Relaxed structures from a DFT study of Al(C2H5)2Cl adsorbed on Al-terminated γ-TiAl(110)

They can include metastable forms and reference structures, such as a clean host or a free molecule. Learned potentials proposed many of the starting structures, and made any amorphous part.

A slab (Al49C4ClH10Ti36), relaxed in rev-vdW-DF2 with the first 48 atoms held:
100
Lattice="12.1905 0 0 -4.0635 11.2331 0 0 0 27.5" pbc="T T F"
Al 0 1.404 6
Al 4.064 1.404 6
Al 8.127 1.404 6
Al 0 4.212 6
Al 4.064 4.212 6
Al 8.127 4.212 6
Al 0 7.021 6
Al 4.064 7.021 6
Al 8.127 7.021 6
Al 0 9.829 6
Al 4.064 9.829 6
Al 8.127 9.829 6
Ti 2.032 0 7.404
Ti 6.095 0 7.404
Ti 10.159 0 7.404
Ti 2.032 2.808 7.404
Ti 6.095 2.808 7.404
Ti 10.159 2.808 7.404
Ti -2.032 5.617 7.404
Ti 2.032 5.617 7.404
Ti 6.095 5.617 7.404
Ti -2.032 8.425 7.404
Ti 2.032 8.425 7.404
Ti 6.095 8.425 7.404
Al 0 1.404 8.808
Al 4.064 1.404 8.808
Al 8.127 1.404 8.808
Al 0 4.212 8.808
Al 4.064 4.212 8.808
Al 8.127 4.212 8.808
Al 0 7.021 8.808
Al 4.064 7.021 8.808
Al 8.127 7.021 8.808
Al 0 9.829 8.808
Al 4.064 9.829 8.808
Al 8.127 9.829 8.808
Ti 2.032 0 10.212
Ti 6.095 0 10.212
Ti 10.159 0 10.212
Ti 2.032 2.808 10.212
Ti 6.095 2.808 10.212
Ti 10.159 2.808 10.212
Ti -2.032 5.617 10.212
Ti 2.032 5.617 10.212
Ti 6.095 5.617 10.212
Ti -2.032 8.425 10.212
Ti 2.032 8.425 10.212
Ti 6.095 8.425 10.212
Al -0.001 1.387 11.626
Al -0.002 4.214 11.616
Al 4.065 4.211 11.631
Al 8.122 4.203 11.636
Al 0.001 7.029 11.624
Al 4.065 7.017 11.635
Al 8.127 7.019 11.631
Al 0.008 9.832 11.622
Al 4.061 9.836 11.635
Al 8.123 9.829 11.636
Al 4.071 1.415 11.664
Al 8.117 1.412 11.657
Ti 2.049 -0.001 13.042
Ti 1.99 2.805 13.014
Ti 10.209 2.791 13.037
Ti -2.007 5.62 13.028
Ti 2 5.624 13.028
Ti 6.102 5.605 13.048
Ti -2.031 8.43 13.034
Ti 2.04 8.438 13.031
Ti 6.094 8.412 13.045
Ti 6.086 0.024 13.084
Ti 10.139 0.002 13.072
Ti 6.08 2.819 13.133
Al 3.984 4.24 14.319
Al 8.214 4.232 14.324
Al -0.001 7.027 14.35
Al 0.012 9.803 14.332
Al 0.022 1.389 14.383
Al 0.004 4.212 14.363
Al 4.049 7.007 14.353
Al 8.148 7.018 14.35
Al 4.061 9.812 14.358
Al 8.134 9.829 14.362
Al 8.202 1.399 14.527
Al 3.954 1.413 14.722
Al 6.142 3.001 15.794
C 3.708 1.197 16.74
Cl 7.778 1.517 16.84
H 3.424 0.134 16.858
H 1.655 1.924 16.9
H 6.944 5.813 17.067
H 4.662 1.287 17.292
H 2.866 3.158 17.261
H 4.755 4.58 17.302
C 2.638 2.086 17.375
C 5.709 4.039 17.438
C 6.811 5.032 17.835
H 7.784 4.532 17.968
H 5.536 3.315 18.253
H 2.518 1.888 18.454
H 6.576 5.548 18.78

A slab (Al49C4ClH10Ti36), relaxed in rev-vdW-DF2 with the first 48 atoms held:
100
Lattice="12.1905 0 0 -4.0635 11.2331 0 0 0 27.5" pbc="T T F"
Al 0 1.404 6
Al 4.064 1.404 6
Al 8.127 1.404 6
Al 0 4.212 6
Al 4.064 4.212 6
Al 8.127 4.212 6
Al 0 7.021 6
Al 4.064 7.021 6
Al 8.127 7.021 6
Al 0 9.829 6
Al 4.064 9.829 6
Al 8.127 9.829 6
Ti 2.032 0 7.404
Ti 6.095 0 7.404
Ti 10.159 0 7.404
Ti 2.032 2.808 7.404
Ti 6.095 2.808 7.404
Ti 10.159 2.808 7.404
Ti -2.032 5.617 7.404
Ti 2.032 5.617 7.404
Ti 6.095 5.617 7.404
Ti -2.032 8.425 7.404
Ti 2.032 8.425 7.404
Ti 6.095 8.425 7.404
Al 0 1.404 8.808
Al 4.064 1.404 8.808
Al 8.127 1.404 8.808
Al 0 4.212 8.808
Al 4.064 4.212 8.808
Al 8.127 4.212 8.808
Al 0 7.021 8.808
Al 4.064 7.021 8.808
Al 8.127 7.021 8.808
Al 0 9.829 8.808
Al 4.064 9.829 8.808
Al 8.127 9.829 8.808
Ti 2.032 0 10.212
Ti 6.095 0 10.212
Ti 10.159 0 10.212
Ti 2.032 2.808 10.212
Ti 6.095 2.808 10.212
Ti 10.159 2.808 10.212
Ti -2.032 5.617 10.212
Ti 2.032 5.617 10.212
Ti 6.095 5.617 10.212
Ti -2.032 8.425 10.212
Ti 2.032 8.425 10.212
Ti 6.095 8.425 10.212
Al -0.003 1.399 11.63
Al 4.063 1.398 11.63
Al 8.131 1.398 11.634
Al 0.002 4.215 11.632
Al 4.063 4.213 11.629
Al 8.125 4.21 11.632
Al -0.002 7.029 11.642
Al 4.068 7.023 11.627
Al 8.123 7.023 11.628
Al -0.002 9.816 11.643
Al 4.076 9.837 11.647
Al 8.117 9.837 11.656
Ti 2.049 2.805 13.036
Ti 6.08 2.803 13.039
Ti 10.158 2.809 13.027
Ti -2.027 5.615 13.041
Ti 2.032 5.622 13.038
Ti 6.088 5.619 13.03
Ti 2.019 11.219 13.049
Ti 10.159 0 13.13
Ti -2.078 8.432 13.082
Ti 2.074 8.43 13.072
Ti 6.098 8.439 13.061
Ti -2.016 11.217 13.054
Al 0.042 1.431 14.318
Al 8.102 1.418 14.337
Al 8.118 4.2 14.35
Al 4.07 7.001 14.35
Al 8.112 6.988 14.342
Al 4.064 1.395 14.368
Al 0.009 4.212 14.353
Al 4.064 4.211 14.353
Al 0.001 7.028 14.362
Al 0.004 9.812 14.384
Al 4.015 9.827 14.523
Al 8.187 9.821 14.628
Al 6.25 11.089 15.913
H 8.283 8.749 16.785
C 8.041 9.829 16.767
H -2.062 10.463 16.841
Cl 4.465 9.762 16.85
H 9.439 1.913 17.048
H 11.182 1.972 17.104
H 0.869 0.492 17.33
C 10.327 1.296 17.296
C -3.004 10.642 17.383
H 7.171 9.845 17.458
H -2.839 10.384 18.441
C 10.284 0.891 18.772
H 9.412 0.256 18.99
H 11.182 0.328 19.071
H 10.224 1.768 19.437

A slab (Al49C4ClH10Ti36), relaxed in rev-vdW-DF2 with the first 48 atoms held:
100
Lattice="12.1905 0 0 -4.0635 11.2331 0 0 0 27.5" pbc="T T F"
Al 0 1.404 6
Al 4.064 1.404 6
Al 8.127 1.404 6
Al 0 4.212 6
Al 4.064 4.212 6
Al 8.127 4.212 6
Al 0 7.021 6
Al 4.064 7.021 6
Al 8.127 7.021 6
Al 0 9.829 6
Al 4.064 9.829 6
Al 8.127 9.829 6
Ti 2.032 0 7.404
Ti 6.095 0 7.404
Ti 10.159 0 7.404
Ti 2.032 2.808 7.404
Ti 6.095 2.808 7.404
Ti 10.159 2.808 7.404
Ti -2.032 5.617 7.404
Ti 2.032 5.617 7.404
Ti 6.095 5.617 7.404
Ti -2.032 8.425 7.404
Ti 2.032 8.425 7.404
Ti 6.095 8.425 7.404
Al 0 1.404 8.808
Al 4.064 1.404 8.808
Al 8.127 1.404 8.808
Al 0 4.212 8.808
Al 4.064 4.212 8.808
Al 8.127 4.212 8.808
Al 0 7.021 8.808
Al 4.064 7.021 8.808
Al 8.127 7.021 8.808
Al 0 9.829 8.808
Al 4.064 9.829 8.808
Al 8.127 9.829 8.808
Ti 2.032 0 10.212
Ti 6.095 0 10.212
Ti 10.159 0 10.212
Ti 2.032 2.808 10.212
Ti 6.095 2.808 10.212
Ti 10.159 2.808 10.212
Ti -2.032 5.617 10.212
Ti 2.032 5.617 10.212
Ti 6.095 5.617 10.212
Ti -2.032 8.425 10.212
Ti 2.032 8.425 10.212
Ti 6.095 8.425 10.212
Al 0.008 1.407 11.638
Al 4.068 1.402 11.645
Al 8.116 1.393 11.646
Al 0 4.207 11.635
Al 4.068 4.218 11.618
Al 8.123 4.202 11.636
Al -0.002 7.013 11.621
Al 4.065 7.032 11.635
Al 8.129 7.023 11.634
Al 0.005 9.836 11.637
Al 4.053 9.841 11.645
Al 8.135 9.828 11.637
Ti 2.041 0.002 13.048
Ti 2.03 5.625 13.028
Ti 6.108 5.62 13.034
Ti 10.146 5.606 13.036
Ti -2.008 8.421 13.049
Ti 2.019 8.433 13.04
Ti 6.022 0.009 13.15
Ti 10.198 0.001 13.066
Ti 2.059 2.814 13.053
Ti 6.086 2.799 13.053
Ti 10.154 2.794 13.06
Ti 6.098 8.439 13.056
Al 4.064 4.256 14.316
Al -0.009 6.984 14.33
Al 0.035 1.411 14.381
Al 8.141 1.398 14.36
Al 0.009 4.206 14.353
Al 8.119 4.205 14.369
Al 4.063 7.036 14.357
Al 8.135 7.024 14.359
Al 4.06 9.835 14.354
Al 8.162 9.827 14.38
Al -0.069 9.783 14.5
Al 3.964 1.472 14.582
Al 5.796 0.23 15.942
C 4.164 1.631 16.75
H 3.058 1.688 16.695
H 4.278 3.824 16.801
Cl 0.393 9.6 16.812
H 4.581 10.199 16.884
H 5.821 3.035 17.136
H 7.73 1.292 17.319
C 4.735 2.946 17.293
C 7.084 0.405 17.461
H 4.282 0.838 17.508
C 3.888 10.403 17.724
H 3.279 9.498 17.872
H 6.472 0.626 18.355
H 4.539 3.059 18.372
H 4.527 10.526 18.614

A slab (Al49C4ClH10Ti36), relaxed in rev-vdW-DF2 with the first 48 atoms held:
100
Lattice="12.1905 0 0 -4.0635 11.2331 0 0 0 27.5" pbc="T T F"
Al 0 1.404 6
Al 4.064 1.404 6
Al 8.127 1.404 6
Al 0 4.212 6
Al 4.064 4.212 6
Al 8.127 4.212 6
Al 0 7.021 6
Al 4.064 7.021 6
Al 8.127 7.021 6
Al 0 9.829 6
Al 4.064 9.829 6
Al 8.127 9.829 6
Ti 2.032 0 7.404
Ti 6.095 0 7.404
Ti 10.159 0 7.404
Ti 2.032 2.808 7.404
Ti 6.095 2.808 7.404
Ti 10.159 2.808 7.404
Ti -2.032 5.617 7.404
Ti 2.032 5.617 7.404
Ti 6.095 5.617 7.404
Ti -2.032 8.425 7.404
Ti 2.032 8.425 7.404
Ti 6.095 8.425 7.404
Al 0 1.404 8.808
Al 4.064 1.404 8.808
Al 8.127 1.404 8.808
Al 0 4.212 8.808
Al 4.064 4.212 8.808
Al 8.127 4.212 8.808
Al 0 7.021 8.808
Al 4.064 7.021 8.808
Al 8.127 7.021 8.808
Al 0 9.829 8.808
Al 4.064 9.829 8.808
Al 8.127 9.829 8.808
Ti 2.032 0 10.212
Ti 6.095 0 10.212
Ti 10.159 0 10.212
Ti 2.032 2.808 10.212
Ti 6.095 2.808 10.212
Ti 10.159 2.808 10.212
Ti -2.032 5.617 10.212
Ti 2.032 5.617 10.212
Ti 6.095 5.617 10.212
Ti -2.032 8.425 10.212
Ti 2.032 8.425 10.212
Ti 6.095 8.425 10.212
Al 0 1.403 11.63
Al 4.062 1.403 11.633
Al 8.129 1.407 11.633
Al 0.003 4.212 11.626
Al 4.06 4.216 11.631
Al 8.127 4.22 11.641
Al 0.011 7.028 11.644
Al 4.053 7.028 11.649
Al 8.127 7.011 11.644
Al 0.004 9.824 11.634
Al 4.059 9.823 11.633
Al 8.127 9.823 11.632
Ti 6.095 0.004 13.026
Ti 2.027 2.809 13.032
Ti 6.098 2.809 13.042
Ti 10.159 2.812 13.039
Ti -2.042 11.229 13.042
Ti 6.106 11.23 13.04
Ti -1.991 5.622 13.069
Ti 2.031 5.628 13.056
Ti 6.058 5.623 13.076
Ti -2.034 8.414 13.053
Ti 2.029 8.421 13.128
Ti 6.107 8.412 13.054
Al 0.006 4.19 14.348
Al -0.015 9.843 14.343
Al 4.093 9.852 14.328
Al 0 1.401 14.355
Al 4.059 1.397 14.353
Al 8.131 1.406 14.355
Al 4.051 4.189 14.352
Al 8.13 4.221 14.362
Al 8.132 7.009 14.386
Al 8.129 9.82 14.37
Al -0.045 7.019 14.52
Al 4.085 7.009 14.535
Al 2.232 8.182 16.005
H 4.946 6.878 16.425
Cl 0.386 6.897 16.84
C 3.914 7.063 16.807
H 3.142 5.013 16.975
H 1.169 10.289 16.991
H 2.912 10.41 17.075
C 2.073 9.715 17.277
H 4.119 7.926 17.469
C 3.5 5.831 17.625
H 4.337 5.44 18.224
H 2.675 6.064 18.311
C 2.019 9.37 18.77
H 1.159 8.723 19.002
H 2.924 8.838 19.104
H 1.93 10.271 19.399

A slab (Al49C4ClH10Ti36), relaxed in rev-vdW-DF2 with the first 48 atoms held:
100
Lattice="12.1905 0 0 -4.0635 11.2331 0 0 0 27.5" pbc="T T F"
Al 0 1.404 6
Al 4.064 1.404 6
Al 8.127 1.404 6
Al 0 4.212 6
Al 4.064 4.212 6
Al 8.127 4.212 6
Al 0 7.021 6
Al 4.064 7.021 6
Al 8.127 7.021 6
Al 0 9.829 6
Al 4.064 9.829 6
Al 8.127 9.829 6
Ti 2.032 0 7.404
Ti 6.095 0 7.404
Ti 10.159 0 7.404
Ti 2.032 2.808 7.404
Ti 6.095 2.808 7.404
Ti 10.159 2.808 7.404
Ti -2.032 5.617 7.404
Ti 2.032 5.617 7.404
Ti 6.095 5.617 7.404
Ti -2.032 8.425 7.404
Ti 2.032 8.425 7.404
Ti 6.095 8.425 7.404
Al 0 1.404 8.808
Al 4.064 1.404 8.808
Al 8.127 1.404 8.808
Al 0 4.212 8.808
Al 4.064 4.212 8.808
Al 8.127 4.212 8.808
Al 0 7.021 8.808
Al 4.064 7.021 8.808
Al 8.127 7.021 8.808
Al 0 9.829 8.808
Al 4.064 9.829 8.808
Al 8.127 9.829 8.808
Ti 2.032 0 10.212
Ti 6.095 0 10.212
Ti 10.159 0 10.212
Ti 2.032 2.808 10.212
Ti 6.095 2.808 10.212
Ti 10.159 2.808 10.212
Ti -2.032 5.617 10.212
Ti 2.032 5.617 10.212
Ti 6.095 5.617 10.212
Ti -2.032 8.425 10.212
Ti 2.032 8.425 10.212
Ti 6.095 8.425 10.212
Al -0.003 1.403 11.636
Al 4.069 1.418 11.633
Al 8.122 1.402 11.624
Al -0.003 4.195 11.626
Al 0.001 7.021 11.616
Al 4.067 7.011 11.636
Al 8.127 7.02 11.63
Al 0.001 9.84 11.623
Al 4.06 9.824 11.63
Al 8.126 9.826 11.636
Al 4.076 4.222 11.659
Al 8.122 4.223 11.662
Ti 2.036 0.008 13.038
Ti 6.085 0.015 13.028
Ti 10.137 2.802 13.041
Ti -1.991 5.614 13.014
Ti 1.979 5.598 13.035
Ti -1.995 8.434 13.029
Ti 2.002 8.427 13.027
Ti 6.089 8.413 13.047
Ti 6.094 11.215 13.044
Ti 2.043 2.815 13.074
Ti 6.12 2.834 13.085
Ti 6.115 5.628 13.133
Al 8.115 1.369 14.338
Al 3.974 7.042 14.323
Al 8.208 7.05 14.32
Al 4.037 9.816 14.345
Al -0.011 1.401 14.363
Al 4.069 1.399 14.351
Al -0.03 4.197 14.383
Al -0.005 7.018 14.363
Al 0.003 9.839 14.354
Al 8.145 9.822 14.355
Al 3.99 4.21 14.524
Al 8.239 4.22 14.728
Al 6.043 5.817 15.792
C 8.498 4.023 16.745
Cl 4.423 4.305 16.833
H 8.823 2.972 16.865
H -1.667 4.827 16.902
H 5.074 8.539 17.142
H 7.541 4.08 17.295
H 9.265 6.018 17.256
H 7.353 7.468 17.286
C 9.535 4.955 17.376
C 6.447 6.855 17.442
C 5.286 7.756 17.889
H 4.357 7.183 18.039
H 6.699 6.133 18.239
H 9.66 4.769 18.456
H 5.51 8.27 18.838
